Relaxed surfaces of La4Ga2O9 (P21/c)

Miller indices refer to the conventional cell with roughly a = 8.0 Å, b = 11.2 Å, c = 11.6 Å, beta = 109.5°. A slab's termination, or an adsorbate's site, needn't be the most stable one. Unless it was free, the lattice is the bulk crystal's, which may come from another functional.

A (010) slab with H added as an adsorbate (8 Ga, 1 H, 16 La and 36 O atoms, net moment 1 μB), relaxed in r2SCAN with the first 46 atoms held:
61
Lattice="7.9849 0 0 3.8749 10.9504 0 0 0 28.2129" pbc="T T F"
O 0.987 1.719 6.669
Ga 2.671 1.221 7.059
Ga 7.283 1.215 7.059
O 6.942 10.492 7.327
O 10.761 10.485 7.285
O 3.267 2.739 7.742
O 6.694 2.75 7.719
La 4.893 9.782 8.78
La 8.863 9.864 8.785
La 8.958 3.216 8.942
La 4.991 3.3 9.194
O 4.839 7.687 9.668
O 8.933 7.744 9.707
O 0.955 1.175 9.856
O 5.025 1.177 10.037
O 10.9 9.843 10.066
O 6.843 9.814 10.204
O 2.844 3.697 10.416
O 7.101 3.782 10.375
La 6.877 7.551 11.001
La 2.898 7.739 11.074
La 2.999 0.91 11.433
La 6.963 0.747 11.476
Ga 7.199 4.058 12.193
Ga 2.698 4.169 12.196
O 5.246 8.181 12.621
O 6.642 5.694 12.745
O 3.111 5.876 12.731
O 8.633 7.995 12.656
O 8.939 4.131 12.827
O 10.876 9.606 12.886
O 4.704 0.219 12.968
O 1.174 0.401 12.982
O 6.696 2.52 13.057
O 3.308 2.706 13.092
Ga 9.137 9.533 13.52
Ga 4.635 9.644 13.516
La 8.9 6.222 14.237
La 4.937 6.386 14.28
La 0.96 2.264 14.639
La 4.939 2.076 14.711
O 4.782 9.172 15.297
O 9.038 9.257 15.338
O 4.906 4.338 15.509
O 6.963 6.653 15.676
O 2.893 6.65 15.856
O 8.961 4.401 15.71
O 2.9 2.279 16.049
O 6.993 2.291 15.992
La 6.938 8.771 16.548
La 10.847 8.622 16.838
La 2.978 4.4 16.936
La 6.888 4.416 16.873
O 5.234 8.228 18.047
O 8.662 8.2 17.975
O 5.086 5 18.416
O 8.756 5.056 18.642
Ga 4.68 6.686 18.699
O 2.925 6.985 18.875
Ga 9.093 6.938 19.233
H 8.632 4.6 19.482

A (010) slab with H added as an adsorbate (8 Ga, 1 H, 16 La and 36 O atoms, net moment 1 μB), relaxed in r2SCAN with the first 46 atoms held:
61
Lattice="7.9849 0 0 3.8749 10.9504 0 0 0 28.2129" pbc="T T F"
O 0.987 1.719 6.669
Ga 2.671 1.221 7.059
Ga 7.283 1.215 7.059
O 6.942 10.492 7.327
O 10.761 10.485 7.285
O 3.267 2.739 7.742
O 6.694 2.75 7.719
La 4.893 9.782 8.78
La 8.863 9.864 8.785
La 8.958 3.216 8.942
La 4.991 3.3 9.194
O 4.839 7.687 9.668
O 8.933 7.744 9.707
O 0.955 1.175 9.856
O 5.025 1.177 10.037
O 10.9 9.843 10.066
O 6.843 9.814 10.204
O 2.844 3.697 10.416
O 7.101 3.782 10.375
La 6.877 7.551 11.001
La 2.898 7.739 11.074
La 2.999 0.91 11.433
La 6.963 0.747 11.476
Ga 7.199 4.058 12.193
Ga 2.698 4.169 12.196
O 5.246 8.181 12.621
O 6.642 5.694 12.745
O 3.111 5.876 12.731
O 8.633 7.995 12.656
O 8.939 4.131 12.827
O 10.876 9.606 12.886
O 4.704 0.219 12.968
O 1.174 0.401 12.982
O 6.696 2.52 13.057
O 3.308 2.706 13.092
Ga 9.137 9.533 13.52
Ga 4.635 9.644 13.516
La 8.9 6.222 14.237
La 4.937 6.386 14.28
La 0.96 2.264 14.639
La 4.939 2.076 14.711
O 4.782 9.172 15.297
O 9.038 9.257 15.338
O 4.906 4.338 15.509
O 6.963 6.653 15.676
O 2.893 6.65 15.856
O 9.066 4.337 15.665
O 7.01 2.23 15.926
O 2.928 1.991 16.287
La 6.909 8.742 16.573
La 6.92 4.428 16.938
La 10.961 8.651 16.873
H 2.778 1.497 17.097
La 3.026 4.706 17.115
O 5.125 8.264 17.942
O 8.622 8.338 18.129
O 5.088 5.151 18.251
O 8.7 5.079 18.449
Ga 9.109 6.756 18.75
O 2.929 6.856 18.722
Ga 4.822 6.8 19.087

A (010) slab (8 Ga, 16 La and 36 O atoms), relaxed in r2SCAN with the first 46 atoms held:
60
Lattice="7.9849 0 0 3.8749 10.9504 0 0 0 28.2129" pbc="T T F"
O 0.987 1.719 6.669
Ga 2.671 1.221 7.059
Ga 7.283 1.215 7.059
O 6.942 10.492 7.327
O 10.761 10.485 7.285
O 3.267 2.739 7.742
O 6.694 2.75 7.719
La 4.893 9.782 8.78
La 8.863 9.864 8.785
La 8.958 3.216 8.942
La 4.991 3.3 9.194
O 4.839 7.687 9.668
O 8.933 7.744 9.707
O 0.955 1.175 9.856
O 5.025 1.177 10.037
O 10.9 9.843 10.066
O 6.843 9.814 10.204
O 2.844 3.697 10.416
O 7.101 3.782 10.375
La 6.877 7.551 11.001
La 2.898 7.739 11.074
La 2.999 0.91 11.433
La 6.963 0.747 11.476
Ga 7.199 4.058 12.193
Ga 2.698 4.169 12.196
O 5.246 8.181 12.621
O 6.642 5.694 12.745
O 3.111 5.876 12.731
O 8.633 7.995 12.656
O 8.939 4.131 12.827
O 10.876 9.606 12.886
O 4.704 0.219 12.968
O 1.174 0.401 12.982
O 6.696 2.52 13.057
O 3.308 2.706 13.092
Ga 9.137 9.533 13.52
Ga 4.635 9.644 13.516
La 8.9 6.222 14.237
La 4.937 6.386 14.28
La 0.96 2.264 14.639
La 4.939 2.076 14.711
O 4.782 9.172 15.297
O 9.038 9.257 15.338
O 4.906 4.338 15.509
O 6.963 6.653 15.676
O 2.893 6.65 15.856
O 8.963 4.369 15.648
O 2.901 2.211 16.042
O 6.996 2.268 16.007
La 6.929 8.779 16.517
La 10.895 8.691 16.771
La 2.955 4.306 16.933
La 6.926 4.388 16.927
O 5.207 8.215 17.97
O 8.628 8.227 17.994
O 5.003 5.017 18.385
O 8.825 5.011 18.428
Ga 4.611 6.697 18.65
Ga 9.217 6.692 18.652
O 2.924 7.2 19.027
